Relaxed surfaces of CoNi2 (P-3m1)

Miller indices refer to the conventional cell with roughly a = 2.5 Å, c = 6.1 Å. A slab's termination, or an adsorbate's site, needn't be the most stable one. Unless it was free, the lattice is the bulk crystal's, which may come from another functional.

A (0001) slab with H added as an adsorbate (Co8HNi16, net moment 25.8 μB), relaxed in RPBE with the first 16 atoms held:
25
Lattice="5.0147 0 0 -2.5074 4.3429 0 0 0 24.2849" pbc="T T F"
Ni 1.254 0.724 5.78
Ni 3.761 0.724 5.78
Ni 0 2.895 5.78
Ni 2.507 2.895 5.78
Co 0 0 7.796
Co 2.507 0 7.796
Co -1.254 2.171 7.796
Co 1.254 2.171 7.796
Ni 0 1.448 9.849
Ni 2.507 1.448 9.849
Ni -1.254 3.619 9.849
Ni 1.254 3.619 9.849
Ni 1.254 0.724 11.936
Ni 3.761 0.724 11.936
Ni 0 2.895 11.936
Ni 2.507 2.895 11.936
Co -1.254 2.171 13.998
Co 1.254 2.175 13.982
Co 0.003 4.341 13.982
Co 2.504 4.341 13.982
Ni -0.005 1.45 16.03
Ni 2.511 1.45 16.03
Ni -1.254 3.614 16.03
Ni 1.253 3.619 15.992
H 1.253 0.724 16.954

A (0001) slab with H added as an adsorbate (Co8HNi16, net moment 25.8 μB), relaxed in RPBE with the first 16 atoms held:
25
Lattice="5.0147 0 0 -2.5074 4.3429 0 0 0 24.2849" pbc="T T F"
Ni 1.254 0.724 5.78
Ni 3.761 0.724 5.78
Ni 0 2.895 5.78
Ni 2.507 2.895 5.78
Co 0 0 7.796
Co 2.507 0 7.796
Co -1.254 2.171 7.796
Co 1.254 2.171 7.796
Ni 0 1.448 9.849
Ni 2.507 1.448 9.849
Ni -1.254 3.619 9.849
Ni 1.254 3.619 9.849
Ni 1.254 0.724 11.936
Ni 3.761 0.724 11.936
Ni 0 2.895 11.936
Ni 2.507 2.895 11.936
Co 0 0 13.974
Co -1.251 2.173 13.988
Co 1.251 2.173 13.988
Co 0 4.34 13.988
Ni 2.507 1.448 15.991
Ni 0 1.455 16.034
Ni -1.247 3.615 16.034
Ni 1.247 3.615 16.034
H 0 0 16.943
